Relaxed crystal structures

Sr2CrTaO6 (Fm-3m), relaxed in HSE06:
{"group": "Fm-3m", "cell": {"a": 7.88}, "sites": [["Sr", "8c", 0.25, 0.25, 0.25], ["Cr", "4a", 0, 0, 0], ["Ta", "4b", 0.5, 0.5, 0.5], ["O", "24e", 0.2501, 0, 0]]}

Mg2VO3 (C2/m), relaxed in HSE06:
{"group": "C2/m", "cell": {"a": 5.164, "b": 8.949, "c": 5.216, "beta": 109.25}, "sites": [["V", "4g", 0, 0.1668, 0], ["Mg", "2b", 0, 0.5, 0], ["Mg", "2c", 0, 0, 0.5], ["Mg", "4h", 0, 0.6668, 0.5], ["O", "4i", 0.2579, 0, 0.2557], ["O", "8j", 0.25, 0.3362, 0.2583]]}

MgVO3 (Cmcm), relaxed in HSE06:
{"group": "Cmcm", "cell": {"a": 5.256, "b": 10.086, "c": 5.216}, "sites": [["Mg", "4c", 0, 0.0752, 0.25], ["V", "4c", 0, 0.4301, 0.25], ["O", "4c", 0, 0.2681, 0.25], ["O", "8e", 0.2631, 0, 0]]}

Sr3Cr2O7 (I4/mmm), relaxed in HSE06:
{"group": "I4/mmm", "cell": {"a": 3.827, "c": 19.885}, "sites": [["Sr", "2a", 0, 0, 0], ["Sr", "4e", 0, 0, 0.1823], ["Cr", "4e", 0, 0, 0.4035], ["O", "2b", 0, 0, 0.5], ["O", "4e", 0, 0, 0.3091], ["O", "8g", 0, 0.5, 0.0953]]}
